Relaxed point defects in CdGaPS (R3m)

Each is one defect in a periodic cell, named by the atoms that it adds and removes. Nearby atoms may have rearranged, and its site needn't be the most stable one. Unless it was free, the lattice is the bulk crystal's, which may come from another functional.

Cd in place of one S atom (Cd13Ga12P12S11, charge +3, atomic moments summing to 0.5 μB), relaxed in r2SCAN+rVV10:
48
Lattice="-7.8644 2.2703 -6.6466 -1.9661 -7.9459 -6.6466 -9.8305 1.1351 6.6466" pbc="T T T"
P -9.82 -5.678 -10.621
Ga -9.866 -3.389 -10.015
S -3.851 -6.77 -7.751
S -13.81 -3.353 -7.769
S -7.797 0.049 -7.776
S -5.876 -3.415 -7.734
S -9.809 -3.348 -7.71
Cd -11.811 -4.472 -6.695
Cd -7.858 -4.536 -6.675
Cd -3.941 -4.528 -6.58
Cd -5.9 -1.227 -6.553
Cd -13.685 -1.096 -6.621
Cd -9.838 -1.107 -6.591
Cd -15.452 -4.582 -6.428
Cd -8.129 2.208 -6.392
P -11.849 -4.506 -4.158
P -7.833 -4.527 -4.148
P -3.948 -4.548 -4.091
P -17.702 -1.2 -4.091
P -13.758 -1.164 -4.127
P -5.907 -1.154 -4.071
P -9.82 -1.116 -4.099
P -11.767 2.261 -4.14
P -15.736 -4.557 -4.005
Ga -9.841 -5.6 -3.906
Ga -13.697 1.097 -3.508
Ga -13.745 -5.719 -3.409
Ga -5.897 -5.71 -3.438
Ga -15.705 -2.268 -3.387
Ga -7.885 -2.265 -3.416
Ga -3.946 -2.292 -3.386
Ga -11.77 -2.244 -3.428
Ga -9.841 1.129 -3.36
Ga -5.894 1.093 -3.364
S -7.876 -2.402 -1.095
S -11.81 -2.3 -1.115
S -3.882 -2.233 -1.087
S -5.876 1.121 -1.057
S -13.821 1.182 -1.135
S -9.88 1.163 -1.052
Cd -7.884 -0.058 -0.179
Cd -11.816 -0.032 0.014
Cd -3.877 0.034 0.002
Cd -9.872 -3.256 0.098
P -7.87 -0.043 2.432
P -11.836 -0.015 2.512
Ga -9.896 -1.178 3.149
Cd -7.869 0.731 5.013

Cd in place of one S atom (Cd13Ga12P12S11, charge -1, atomic moments summing to 0.5 μB), loosely relaxed in r2SCAN+rVV10:
48
Lattice="-7.8644 2.2703 -6.6466 -1.9661 -7.9459 -6.6466 -9.8305 1.1351 6.6466" pbc="T T T"
P -9.802 -5.659 -10.618
Ga -9.858 -3.386 -9.932
S -14.159 -3.458 -7.829
S -5.848 -3.376 -7.749
S -3.634 -6.899 -7.626
S -9.98 -3.322 -7.636
S -7.793 0.284 -7.628
Cd -7.909 -4.56 -6.932
Cd -12.099 -4.464 -6.74
Cd -3.934 -4.591 -6.637
Cd -5.938 -1.114 -6.632
Cd -9.746 -0.984 -6.649
Cd -19.022 -4.186 -6.415
Cd -16.043 -4.862 -6.289
P -7.81 -4.503 -4.455
P -11.84 -4.526 -4.254
P -13.757 -1.132 -4.189
P -3.937 -4.547 -4.108
P -9.83 -1.115 -4.137
P -5.907 -1.134 -4.102
P -11.779 2.264 -4.139
P -15.675 -4.594 -3.858
P -17.71 -1.072 -3.885
Ga -9.79 -5.649 -3.765
Ga -5.966 -5.653 -3.516
Ga -11.792 -2.284 -3.469
Ga -7.882 -2.335 -3.508
Ga -13.772 1.147 -3.474
Ga -15.694 -2.252 -3.408
Ga -3.938 -2.274 -3.408
Ga -9.827 1.14 -3.384
Ga -13.664 -5.691 -3.292
Ga -5.898 1.102 -3.273
Cd -9.236 -5.388 -1.406
S -8.101 -2.559 -1.175
S -3.977 -2.297 -1.091
S -11.844 -2.226 -1.137
S -13.74 1.057 -1.141
S -9.813 1.153 -1.069
S -5.894 0.97 -0.978
Cd -5.989 -3.454 -0.054
Cd -7.95 -0.276 -0.092
Cd -3.749 -0.005 -0.003
Cd -11.773 0.004 0.052
Cd -10.219 -3.536 0.313
P -7.877 -0.045 2.393
P -11.786 -0.001 2.575
Ga -9.791 -1.057 3.352

Cd in place of one S atom (Cd13Ga12P12S11, charge -3, atomic moments summing to 0.5 μB), loosely relaxed in r2SCAN+rVV10:
48
Lattice="-7.8644 2.2703 -6.6466 -1.9661 -7.9459 -6.6466 -9.8305 1.1351 6.6466" pbc="T T T"
P -9.899 -5.724 -10.611
Ga -9.826 -3.428 -9.972
S -13.544 -3.448 -7.902
S -4.022 -6.861 -7.673
S -9.775 -3.379 -7.661
S -5.747 -3.245 -7.651
S -7.891 0.264 -7.739
Cd -7.715 -4.561 -6.806
Cd -9.792 -1.028 -6.7
Cd -11.748 -4.633 -6.645
Cd -15.506 -3.654 -6.139
P -7.83 -4.595 -4.331
P -11.825 -4.589 -4.156
P -3.89 -4.565 -4.172
P -9.844 -1.159 -4.186
P -11.825 2.221 -4.157
P -13.745 -1.17 -4.105
P -5.916 -1.15 -4.148
P -17.706 -1.171 -4.027
P -15.722 -4.605 -3.832
Ga -9.803 -5.78 -3.608
Ga -5.882 -5.695 -3.532
Ga -7.877 -2.356 -3.549
Ga -3.945 -2.299 -3.452
Ga -11.771 -2.322 -3.402
Ga -13.814 1.12 -3.43
Ga -9.889 1.08 -3.37
Ga -13.743 -5.744 -3.347
Ga -15.721 -2.271 -3.306
Ga -5.938 1.087 -3.349
Cd -9.483 -6.511 -1.283
S -8.027 -2.574 -1.276
S -11.581 -2.36 -1.1
S -4.014 -2.326 -1.126
S -9.954 1.037 -1.061
S -13.833 1.474 -1.126
S -6.046 1.032 -1.038
Cd -8.044 -0.358 -0.192
Cd -12.054 -0.06 -0.07
Cd -6.018 -3.48 -0.021
Cd -13.597 -3.405 -0.044
Cd -4.027 -0.07 -0.002
Cd -15.74 0.24 -0.015
Cd -9.889 -4.144 0.113
Cd -11.72 -6.347 0.22
P -7.908 -0.138 2.272
P -11.821 -0.036 2.493
Ga -9.835 -1.159 3.212

Cd in place of one P atom (Cd13Ga12P11S12, charge +1), relaxed in r2SCAN+rVV10:
48
Lattice="-7.8644 2.2703 -6.6466 -1.9661 -7.9459 -6.6466 -9.8305 1.1351 6.6466" pbc="T T T"
Cd -9.817 -5.672 -10.714
Ga -9.975 -3.224 -10.13
S -9.819 -3.404 -7.777
S -3.989 -6.737 -7.685
S -13.748 -3.389 -7.699
S -5.912 -3.397 -7.733
S -7.836 -0.052 -7.669
Cd -15.678 -4.56 -6.572
Cd -11.762 -4.472 -6.593
Cd -7.871 -4.543 -6.636
Cd -3.942 -4.452 -6.584
Cd -9.837 -1.181 -6.589
Cd -5.835 -1.164 -6.58
Cd -13.746 -1.127 -6.586
P -15.733 -4.559 -4.083
P -11.793 -4.544 -4.079
P -7.869 -4.546 -4.119
P -4.03 -4.418 -4.097
P -5.844 -1.277 -4.092
P -9.826 -1.219 -4.078
P -17.71 -1.11 -4.084
P -13.782 -1.147 -4.08
P -11.847 2.304 -4.067
Ga -13.774 -5.66 -3.384
Ga -9.81 -5.661 -3.403
Ga -5.906 -5.623 -3.352
Ga -15.767 -2.285 -3.387
Ga -11.842 -2.302 -3.354
Ga -5.82 0.913 -3.445
Ga -7.821 -2.309 -3.349
Ga -3.904 -2.252 -3.323
Ga -13.806 1.109 -3.35
Ga -10.204 0.901 -3.241
S -9.727 -5.611 -1.064
S -7.838 -2.261 -1.051
S -5.874 1.133 -1.102
S -3.897 -2.256 -1.017
S -11.782 -2.237 -1.049
S -13.723 1.133 -1.045
S -9.773 1.162 -1.049
Cd -11.771 -6.765 -0.4
Cd -9.82 -3.34 0.074
Cd -11.769 0.014 0.104
Cd -7.786 -0.004 0.064
Cd -3.957 -0.001 0.073
P -11.779 0.008 2.611
P -7.859 0.008 2.576
Ga -9.816 -1.14 3.277

Cd in place of one P atom (Cd13Ga12P11S12, charge +5), relaxed in r2SCAN+rVV10:
48
Lattice="-7.8644 2.2703 -6.6466 -1.9661 -7.9459 -6.6466 -9.8305 1.1351 6.6466" pbc="T T T"
Ga -9.8 -2.683 -9.957
Cd -9.881 -5.711 -8.838
S -4.081 -6.743 -7.752
S -9.826 -3.429 -7.789
S -13.775 -3.386 -7.738
S -5.837 -3.364 -7.731
S -7.883 -0.153 -7.749
Cd -15.723 -4.567 -6.662
Cd -7.7 -4.444 -6.557
Cd -13.795 -1.152 -6.605
Cd -9.928 -1.027 -6.599
Cd -11.954 -4.491 -6.526
P -15.632 -4.471 -4.171
P -3.982 -4.517 -4.183
P -5.9 -1.185 -4.18
P -17.587 -1.088 -4.172
P -11.752 -4.572 -4.077
P -7.83 -4.518 -4.101
P -9.845 -1.273 -4.142
P -13.768 -1.137 -4.128
P -11.92 2.327 -4.141
Ga -3.914 -2.261 -3.454
Ga -13.721 -5.664 -3.429
Ga -9.762 -5.633 -3.397
Ga -5.897 -5.644 -3.352
Ga -11.872 -2.327 -3.411
Ga -7.835 -2.28 -3.354
Ga -13.848 1.099 -3.411
Ga -15.684 -2.244 -3.347
Ga -10.464 0.769 -3.34
Ga -5.257 0.805 -3.307
S -9.775 -5.645 -1.083
S -7.853 -2.286 -1.093
S -3.99 -2.304 -1.149
S -11.742 -2.227 -1.121
S -9.875 1.111 -1.142
S -13.698 1.158 -1.121
S -5.912 1.15 -1.137
Cd -9.847 -3.39 -0.017
Cd -13.678 -3.347 -0.033
Cd -3.883 -0.141 0.049
Cd -15.642 0.054 -0.03
Cd -7.902 -0.159 0.122
Cd -11.935 -0.08 0.113
P -11.78 0.007 2.569
P -7.87 0.057 2.573
Ga -9.796 -1.108 3.219
Cd -9.887 1.11 5.912

Cd in place of one P atom (Cd13Ga12P11S12, charge -1), loosely relaxed in r2SCAN+rVV10:
48
Lattice="-7.8644 2.2703 -6.6466 -1.9661 -7.9459 -6.6466 -9.8305 1.1351 6.6466" pbc="T T T"
Cd -9.884 -5.706 -10.596
Ga -9.914 -3.23 -10.274
S -9.827 -3.373 -7.835
S -5.924 -3.415 -7.759
S -13.71 -3.396 -7.74
S -3.843 -6.872 -7.639
S -7.873 0.115 -7.638
Cd -7.913 -4.57 -6.694
Cd -15.628 -4.568 -6.586
Cd -3.995 -4.569 -6.621
Cd -11.731 -4.524 -6.631
Cd -19.339 -4.348 -6.606
Cd -13.791 -1.15 -6.586
Cd -9.816 -1.159 -6.561
Cd -5.954 -1.169 -6.621
P -7.847 -4.529 -4.175
P -15.627 -4.576 -4.085
P -11.782 -4.57 -4.099
P -4.036 -4.451 -4.123
P -5.874 -1.265 -4.123
P -13.792 -1.153 -4.079
P -17.675 -1.028 -4.085
P -9.901 -1.169 -4.042
P -11.866 2.225 -4.041
Ga -5.79 0.978 -3.621
Ga -9.778 -5.646 -3.45
Ga -5.918 -5.703 -3.414
Ga -15.764 -2.29 -3.42
Ga -11.828 -2.322 -3.384
Ga -7.896 -2.271 -3.411
Ga -13.827 1.13 -3.381
Ga -13.706 -5.697 -3.324
Ga -3.971 -2.29 -3.297
Ga -9.936 1.078 -3.141
S -5.862 1.119 -1.185
S -9.599 -5.542 -1.145
S -11.833 -2.305 -1.057
S -7.828 -2.224 -1.091
S -13.808 1.12 -1.054
S -3.938 -2.278 -0.997
S -9.983 1.047 -0.828
Cd -7.816 0.055 0.018
Cd -9.802 -3.302 0.059
Cd -3.942 0.015 0.089
Cd -11.966 -0.1 0.179
P -7.885 0.027 2.549
P -11.847 -0.027 2.663
Ga -9.824 -1.074 3.322

Cd in place of one P atom (Cd13Ga12P11S12, charge -3), loosely relaxed in r2SCAN+rVV10:
48
Lattice="-7.8644 2.2703 -6.6466 -1.9661 -7.9459 -6.6466 -9.8305 1.1351 6.6466" pbc="T T T"
Cd -9.938 -5.743 -10.897
Ga -9.724 -3.465 -10.001
S -3.978 -6.791 -7.833
S -7.873 -0.046 -7.835
S -13.772 -3.402 -7.695
S -5.839 -3.367 -7.716
S -9.786 -3.269 -7.61
Cd -11.746 -4.516 -6.664
Cd -7.835 -4.521 -6.653
Cd -15.792 -4.534 -6.6
Cd -13.755 -1.13 -6.577
Cd -3.957 -4.632 -6.518
Cd -5.992 -1.102 -6.518
Cd -9.791 -1.007 -6.464
P -11.78 -4.592 -4.146
P -15.658 -4.517 -4.116
P -7.764 -4.482 -4.139
P -17.639 -1.086 -4.118
P -13.741 -1.121 -4.068
P -3.874 -4.564 -4.021
P -9.914 -1.196 -3.977
P -5.894 -1.066 -4.021
P -11.892 2.231 -3.976
Ga -13.758 -5.695 -3.473
Ga -9.736 -5.621 -3.511
Ga -5.848 -5.69 -3.387
Ga -11.822 -2.366 -3.377
Ga -15.696 -2.251 -3.409
Ga -4.034 -2.323 -3.377
Ga -7.853 -2.219 -3.386
Ga -13.859 1.163 -3.376
Ga -9.904 1.095 -3.262
Ga -5.893 1.261 -3.344
S -9.756 -5.632 -1.23
S -11.84 -2.334 -1.048
S -7.865 -2.275 -1.048
S -3.926 -2.268 -1.023
S -13.837 1.128 -1.046
S -5.752 1.106 -0.958
S -9.935 1.074 -0.896
Cd -11.761 -6.786 -0.157
Cd -9.853 -3.462 0.044
Cd -7.817 0.036 -0.016
Cd -11.925 -0.078 0.092
Cd -3.795 -0.036 0.185
P -7.903 0.042 2.502
P -11.876 -0.046 2.579
Ga -9.845 -1.123 3.172

Cd in place of one P atom (Cd13Ga12P11S12, charge +4, atomic moments summing to 0.5 μB), relaxed in r2SCAN+rVV10:
48
Lattice="-7.8644 2.2703 -6.6466 -1.9661 -7.9459 -6.6466 -9.8305 1.1351 6.6466" pbc="T T T"
Ga -9.813 -2.805 -9.956
Cd -9.875 -5.705 -9.237
S -9.83 -3.484 -7.772
S -4.075 -6.741 -7.735
S -13.764 -3.389 -7.727
S -5.853 -3.374 -7.723
S -7.88 -0.15 -7.737
Cd -15.716 -4.563 -6.655
Cd -7.736 -4.467 -6.561
Cd -13.785 -1.146 -6.604
Cd -9.916 -1.107 -6.611
Cd -11.912 -4.519 -6.543
P -15.655 -4.481 -4.157
P -3.987 -4.508 -4.154
P -5.898 -1.196 -4.154
P -17.606 -1.104 -4.158
P -11.77 -4.554 -4.074
P -7.842 -4.529 -4.094
P -9.839 -1.248 -4.135
P -13.768 -1.136 -4.117
P -11.897 2.317 -4.134
Ga -13.735 -5.666 -3.416
Ga -5.904 -5.657 -3.354
Ga -9.786 -5.646 -3.401
Ga -11.856 -2.303 -3.395
Ga -7.849 -2.286 -3.357
Ga -3.911 -2.257 -3.426
Ga -10.281 0.874 -3.369
Ga -13.824 1.104 -3.397
Ga -15.69 -2.249 -3.349
Ga -5.371 0.852 -3.309
S -9.785 -5.651 -1.075
S -7.851 -2.278 -1.083
S -3.968 -2.291 -1.121
S -11.754 -2.227 -1.102
S -13.704 1.149 -1.104
S -9.832 1.136 -1.113
S -5.964 1.173 -1.123
Cd -9.842 -3.387 -0.009
Cd -13.693 -3.342 -0.005
Cd -3.947 -0.09 0.035
Cd -15.645 0.04 -0.004
Cd -7.906 -0.109 0.102
Cd -11.857 -0.035 0.087
P -11.782 0.007 2.564
P -7.865 0.036 2.572
Ga -9.806 -1.117 3.228
Cd -9.893 1.105 5.989

Cd in place of one P atom (Cd13Ga12P11S12, charge -2, atomic moments summing to 0.5 μB), loosely relaxed in r2SCAN+rVV10:
48
Lattice="-7.8644 2.2703 -6.6466 -1.9661 -7.9459 -6.6466 -9.8305 1.1351 6.6466" pbc="T T T"
Cd -9.902 -5.718 -10.727
Ga -9.813 -3.326 -10.143
S -3.908 -6.839 -7.725
S -13.737 -3.4 -7.718
S -5.886 -3.398 -7.739
S -9.812 -3.308 -7.72
S -7.875 0.038 -7.723
Cd -7.887 -4.551 -6.682
Cd -15.698 -4.56 -6.593
Cd -3.978 -4.596 -6.568
Cd -11.737 -4.523 -6.645
Cd -13.774 -1.139 -6.585
Cd -5.967 -1.15 -6.569
Cd -9.813 -1.087 -6.506
P -7.807 -4.508 -4.162
P -15.626 -4.551 -4.1
P -11.781 -4.584 -4.118
P -3.954 -4.51 -4.071
P -5.879 -1.173 -4.072
P -13.776 -1.141 -4.077
P -17.652 -1.04 -4.099
P -9.915 -1.191 -4.008
P -11.892 2.224 -4.01
Ga -9.757 -5.628 -3.472
Ga -5.82 1.107 -3.497
Ga -13.724 -5.702 -3.387
Ga -5.886 -5.7 -3.401
Ga -15.738 -2.275 -3.414
Ga -11.834 -2.345 -3.383
Ga -7.877 -2.248 -3.4
Ga -13.852 1.142 -3.384
Ga -3.997 -2.311 -3.338
Ga -9.925 1.084 -3.233
S -9.669 -5.581 -1.174
S -11.841 -2.316 -1.054
S -7.847 -2.244 -1.071
S -13.824 1.119 -1.054
S -5.807 1.106 -1.075
S -3.933 -2.272 -1.015
S -9.957 1.066 -0.885
Cd -11.606 -6.698 -0.056
Cd -7.824 0.051 0.002
Cd -9.829 -3.367 0.054
Cd -11.934 -0.08 0.133
Cd -3.887 -0.01 0.139
P -7.899 0.043 2.528
P -11.86 -0.038 2.621
Ga -9.833 -1.089 3.262

Cd in place of one Ga atom (Cd13Ga11P12S12, charge -1), loosely relaxed in r2SCAN+rVV10:
48
Lattice="-7.8644 2.2703 -6.6466 -1.9661 -7.9459 -6.6466 -9.8305 1.1351 6.6466" pbc="T T T"
P -9.87 -5.701 -10.729
Ga -9.821 -3.432 -10.041
S -13.777 -3.398 -7.784
S -5.843 -3.376 -7.761
S -3.931 -6.819 -7.728
S -9.832 -3.419 -7.727
S -7.871 -0.002 -7.731
Cd -7.815 -4.517 -6.669
Cd -15.71 -4.542 -6.594
Cd -11.841 -4.53 -6.64
Cd -13.776 -1.146 -6.645
Cd -9.839 -1.143 -6.624
Cd -7.872 2.261 -6.586
P -11.93 -4.484 -4.159
P -7.734 -4.467 -4.195
P -15.755 -4.542 -4.089
P -3.883 -4.536 -4.123
P -17.701 -1.172 -4.09
P -9.833 -1.151 -4.118
P -13.75 -1.131 -4.138
P -5.868 -1.098 -4.125
P -11.81 2.27 -4.118
Cd -9.828 -5.681 -3.455
Ga -5.865 -5.647 -3.458
Ga -7.819 -2.259 -3.456
Ga -13.794 -5.662 -3.408
Ga -15.702 -2.264 -3.428
Ga -11.817 -2.279 -3.432
Ga -3.915 -2.262 -3.423
Ga -13.779 1.116 -3.431
Ga -9.864 1.114 -3.401
Ga -5.914 1.152 -3.396
S -11.774 -2.262 -1.102
S -7.865 -2.296 -1.136
S -3.932 -2.272 -1.101
S -13.741 1.146 -1.101
S -9.833 1.13 -1.086
S -5.908 1.133 -1.081
S -9.829 -5.683 -0.915
Cd -13.733 -3.409 0.012
Cd -7.876 -0.054 0.004
Cd -15.716 0.026 0.011
Cd -11.802 -0.006 0.033
Cd -3.938 -0.006 0.022
Cd -9.826 -3.401 0.051
P -7.88 -0.153 2.484
P -11.785 -0.001 2.543
Ga -9.828 -1.184 3.235

Ga in place of one S atom (Cd12Ga13P12S11, charge +3), relaxed in r2SCAN+rVV10:
48
Lattice="-7.8644 2.2703 -6.6466 -1.9661 -7.9459 -6.6466 -9.8305 1.1351 6.6466" pbc="T T T"
Cd -9.966 -5.638 -13.091
P -9.81 -5.674 -10.648
Ga -9.865 -3.393 -10.009
S -3.842 -6.778 -7.759
S -13.812 -3.384 -7.755
S -7.746 0.092 -7.797
S -5.895 -3.43 -7.732
S -9.814 -3.345 -7.704
Cd -7.877 -4.551 -6.652
Cd -11.809 -4.487 -6.669
Cd -3.949 -4.537 -6.588
Cd -13.671 -1.115 -6.633
Cd -9.804 -1.097 -6.598
Cd -15.606 -4.484 -6.483
Cd -5.905 -1.252 -6.54
P -3.949 -4.555 -4.093
P -11.835 -4.518 -4.132
P -7.836 -4.541 -4.125
P -17.705 -1.196 -4.086
P -13.757 -1.176 -4.133
P -5.909 -1.156 -4.061
P -9.812 -1.12 -4.104
P -11.763 2.255 -4.14
P -15.753 -4.555 -4.034
Ga -9.837 -5.627 -3.838
Ga -13.687 1.08 -3.514
Ga -13.758 -5.704 -3.421
Ga -5.893 -5.718 -3.424
Ga -15.71 -2.274 -3.385
Ga -7.884 -2.272 -3.405
Ga -3.944 -2.296 -3.393
Ga -11.765 -2.248 -3.424
Ga -9.827 1.13 -3.38
Ga -5.898 1.097 -3.358
S -13.878 1.206 -1.158
S -7.875 -2.414 -1.086
S -11.828 -2.269 -1.112
S -3.863 -2.243 -1.091
S -9.856 1.159 -1.061
S -5.874 1.109 -1.048
Cd -7.876 -0.073 -0.151
Cd -11.828 0.014 -0.004
Cd -3.861 0.025 0.001
Cd -9.892 -3.216 0.108
P -11.846 -0.001 2.497
P -7.872 -0.045 2.477
Ga -9.913 -1.175 3.145
Ga -7.859 0.627 5.006

Ga in place of one S atom (Cd12Ga13P12S11, charge -3), relaxed in r2SCAN+rVV10:
48
Lattice="-7.8644 2.2703 -6.6466 -1.9661 -7.9459 -6.6466 -9.8305 1.1351 6.6466" pbc="T T T"
Cd -9.808 -5.673 -13.196
P -9.882 -5.706 -10.685
Ga -9.799 -3.416 -10.045
S -13.684 -3.393 -7.83
S -4.037 -6.888 -7.695
S -9.821 -3.479 -7.725
S -5.71 -3.299 -7.682
S -7.986 -0.065 -7.699
Cd -11.854 -4.594 -6.662
Cd -7.712 -4.459 -6.727
Cd -13.87 -1.192 -6.624
Cd -9.932 -1.209 -6.634
Cd -15.831 -4.219 -6.535
P -11.818 -4.552 -4.184
P -7.82 -4.518 -4.243
P -3.888 -4.542 -4.153
P -5.876 -1.097 -4.155
P -9.839 -1.152 -4.132
P -13.739 -1.12 -4.101
P -11.811 2.266 -4.132
P -15.688 -4.528 -4.025
P -17.663 -1.114 -4.028
Ga -5.886 -5.648 -3.477
Ga -7.83 -2.275 -3.478
Ga -13.746 -5.679 -3.366
Ga -9.789 -5.647 -3.408
Ga -11.787 -2.312 -3.387
Ga -3.925 -2.267 -3.433
Ga -9.865 1.112 -3.374
Ga -13.795 1.168 -3.389
Ga -5.889 1.166 -3.401
Ga -15.693 -2.251 -3.339
S -7.823 -2.211 -1.184
Ga -9.957 -5.769 -1.13
S -11.624 -2.346 -1.088
S -3.999 -2.308 -1.109
S -9.942 1.069 -1.067
S -5.955 1.174 -1.08
S -13.737 1.317 -1.089
Cd -13.583 -3.48 -0.026
Cd -11.976 -0.108 -0.019
Cd -4.04 -0.05 0.012
Cd -7.939 -0.025 -0.014
Cd -15.702 0.191 -0.028
Cd -9.608 -3.673 0.104
P -11.795 -0.001 2.526
P -7.889 -0.009 2.463
Ga -9.824 -1.126 3.277

Ga in place of one S atom (Cd12Ga13P12S11, charge +2, atomic moments summing to 0.5 μB), relaxed in r2SCAN+rVV10:
48
Lattice="-7.8644 2.2703 -6.6466 -1.9661 -7.9459 -6.6466 -9.8305 1.1351 6.6466" pbc="T T T"
P -9.829 -5.67 -10.658
Ga -9.849 -3.405 -9.962
S -3.773 -6.814 -7.707
S -13.841 -3.398 -7.73
S -5.907 -3.395 -7.699
S -9.82 -3.303 -7.657
Cd -7.89 -4.591 -6.676
Cd -11.819 -4.481 -6.64
Cd -3.939 -4.527 -6.609
Cd -5.97 -1.177 -6.557
Cd -13.703 -1.104 -6.627
Cd -9.764 -1.011 -6.601
Cd -15.763 -4.318 -6.449
P -7.843 -4.58 -4.15
P -3.939 -4.565 -4.089
P -11.807 -4.541 -4.105
P -17.718 -1.188 -4.091
P -13.758 -1.192 -4.11
P -5.934 -1.158 -4.06
P -9.811 -1.127 -4.103
P -11.781 2.255 -4.141
P -15.745 -4.562 -3.986
Ga -9.822 -5.717 -3.812
Ga -13.714 1.079 -3.52
Ga -13.741 -5.7 -3.371
Ga -5.893 -5.716 -3.413
Ga -15.738 -2.269 -3.357
Ga -11.761 -2.264 -3.389
Ga -7.894 -2.32 -3.403
Ga -3.954 -2.295 -3.406
Ga -9.839 1.133 -3.405
Ga -5.923 1.106 -3.342
S -17.569 1.403 -1.157
S -7.961 -2.525 -1.092
S -11.762 -2.285 -1.076
S -3.884 -2.248 -1.092
S -9.878 1.184 -1.082
S -13.904 1.282 -1.148
S -5.897 1.052 -1.032
Cd -7.949 -0.175 -0.239
Cd -9.931 -3.714 0.018
Cd -11.825 0.006 -0.002
Cd -3.821 0.03 0.002
Cd -11.471 -6.287 0.197
P -7.879 -0.113 2.338
P -11.852 0.007 2.503
Ga -9.903 -1.176 3.128
Ga -7.842 0.61 4.91

Ga in place of one S atom (Cd12Ga13P12S11, charge -2, atomic moments summing to 0.5 μB), relaxed in r2SCAN+rVV10:
48
Lattice="-7.8644 2.2703 -6.6466 -1.9661 -7.9459 -6.6466 -9.8305 1.1351 6.6466" pbc="T T T"
P -9.857 -5.699 -10.655
Ga -9.816 -3.412 -10
S -13.713 -3.473 -7.825
S -5.849 -3.332 -7.761
S -3.97 -6.856 -7.687
S -9.807 -3.37 -7.693
S -7.881 0.188 -7.69
Cd -7.792 -4.571 -6.764
Cd -11.796 -4.561 -6.679
Cd -9.796 -1.06 -6.656
Cd -15.701 -4.628 -6.525
P -7.845 -4.568 -4.281
P -11.828 -4.563 -4.195
P -13.767 -1.156 -4.18
P -3.914 -4.565 -4.148
P -9.837 -1.16 -4.147
P -5.91 -1.15 -4.141
P -17.702 -1.12 -4.054
P -11.8 2.234 -4.126
P -15.692 -4.591 -4.023
Ga -9.827 -5.685 -3.501
Ga -5.912 -5.683 -3.478
Ga -11.81 -2.306 -3.452
Ga -7.87 -2.339 -3.47
Ga -13.734 -5.697 -3.351
Ga -15.721 -2.282 -3.43
Ga -3.942 -2.294 -3.432
Ga -13.785 1.113 -3.427
Ga -9.848 1.092 -3.379
Ga -5.894 1.109 -3.388
Ga -9.611 -5.898 -1.216
S -8.014 -2.461 -1.167
S -11.775 -2.286 -1.141
S -3.995 -2.336 -1.111
S -13.675 1.025 -1.119
S -5.935 1.048 -1.073
S -9.824 1.085 -1.069
Cd -7.904 -0.233 -0.066
Cd -6.014 -3.502 -0.048
Cd -13.74 -3.407 -0.029
Cd -3.953 -0.079 0.017
Cd -15.756 0.116 -0.022
Cd -10.061 -3.786 0.091
Cd -11.766 -0.087 0.055
Cd -11.638 -6.45 0.165
P -7.872 -0.056 2.419
P -11.792 -0.023 2.561
Ga -9.802 -1.132 3.289

Ga in place of one Cd atom (Cd11Ga13P12S12, charge +1), relaxed in r2SCAN+rVV10:
48
Lattice="-7.8644 2.2703 -6.6466 -1.9661 -7.9459 -6.6466 -9.8305 1.1351 6.6466" pbc="T T T"
P -9.823 -5.672 -10.964
Ga -9.838 -3.39 -10.117
S -9.823 -3.421 -7.792
S -3.796 -6.888 -7.655
S -13.79 -3.408 -7.727
S -5.919 -3.417 -7.711
S -7.862 0.155 -7.657
Cd -15.721 -4.564 -6.583
Cd -7.904 -4.561 -6.591
Cd -11.798 -4.537 -6.643
Cd -3.935 -4.531 -6.628
Cd -9.845 -1.16 -6.65
Cd -13.764 -1.133 -6.623
Cd -5.89 -1.141 -6.626
P -7.891 -4.551 -4.071
P -15.7 -4.547 -4.069
P -11.792 -4.542 -4.116
P -3.955 -4.541 -4.122
P -9.836 -1.151 -4.14
P -5.907 -1.154 -4.12
P -17.686 -1.112 -4.072
P -13.767 -1.138 -4.108
P -11.815 2.277 -4.139
Ga -9.841 1.132 -3.496
Ga -5.888 1.121 -3.469
Ga -13.721 -5.698 -3.402
Ga -9.855 -5.692 -3.388
Ga -5.91 -5.681 -3.398
Ga -15.723 -2.267 -3.384
Ga -11.799 -2.268 -3.409
Ga -7.877 -2.27 -3.398
Ga -3.934 -2.274 -3.415
Ga -13.762 1.13 -3.407
S -9.785 1.162 -1.17
S -11.794 -2.271 -1.09
S -7.884 -2.293 -1.082
S -3.927 -2.266 -1.1
S -13.76 1.137 -1.089
S -5.909 1.151 -1.145
S -9.952 -5.749 -0.987
Cd -11.75 0.024 -0.019
Cd -7.864 -0.004 0.003
Cd -3.963 0.002 -0.003
Cd -9.85 -3.394 0.06
P -11.797 -0.002 2.514
P -7.864 0.002 2.529
Ga -9.828 -1.093 3.243
Ga -9.829 1.135 6.574

Ga in place of one Cd atom (Cd11Ga13P12S12, charge -1), loosely relaxed in r2SCAN+rVV10:
48
Lattice="-7.8644 2.2703 -6.6466 -1.9661 -7.9459 -6.6466 -9.8305 1.1351 6.6466" pbc="T T T"
P -9.964 -5.763 -10.624
Ga -9.857 -3.475 -10.029
S -13.797 -3.411 -7.765
S -5.83 -3.365 -7.776
S -3.763 -6.906 -7.717
S -9.82 -3.328 -7.71
S -7.857 0.232 -7.693
Cd -7.817 -4.518 -6.753
Cd -11.811 -4.505 -6.671
Cd -3.936 -4.628 -6.636
Cd -15.805 -4.532 -6.647
Ga -19.337 -4.305 -6.552
Cd -5.979 -1.093 -6.638
Cd -9.771 -1.028 -6.6
P -7.807 -4.515 -4.26
P -11.823 -4.547 -4.166
P -15.77 -4.562 -4.118
P -3.935 -4.564 -4.115
P -17.733 -1.151 -4.106
P -13.775 -1.144 -4.14
P -9.859 -1.135 -4.085
P -5.921 -1.133 -4.116
P -11.81 2.236 -4.082
Ga -9.771 -5.644 -3.617
Ga -13.779 -5.687 -3.394
Ga -5.911 -5.69 -3.438
Ga -15.738 -2.275 -3.446
Ga -11.813 -2.296 -3.424
Ga -7.881 -2.286 -3.437
Ga -3.962 -2.289 -3.403
Ga -13.797 1.13 -3.424
Ga -5.967 1.136 -3.376
Ga -9.891 1.096 -3.227
S -9.702 -5.604 -1.363
S -11.816 -2.3 -1.101
S -7.889 -2.3 -1.118
S -3.941 -2.282 -1.084
S -13.797 1.13 -1.101
S -5.824 1.098 -1.057
S -9.921 1.085 -0.92
Cd -9.862 -3.479 0.009
Cd -5.916 -3.415 0
Cd -7.845 -0.03 -0.025
Cd -3.812 -0.014 0.049
Cd -11.911 -0.069 0.077
P -7.884 -0.019 2.481
P -11.831 -0.022 2.568
Ga -9.846 -1.132 3.273
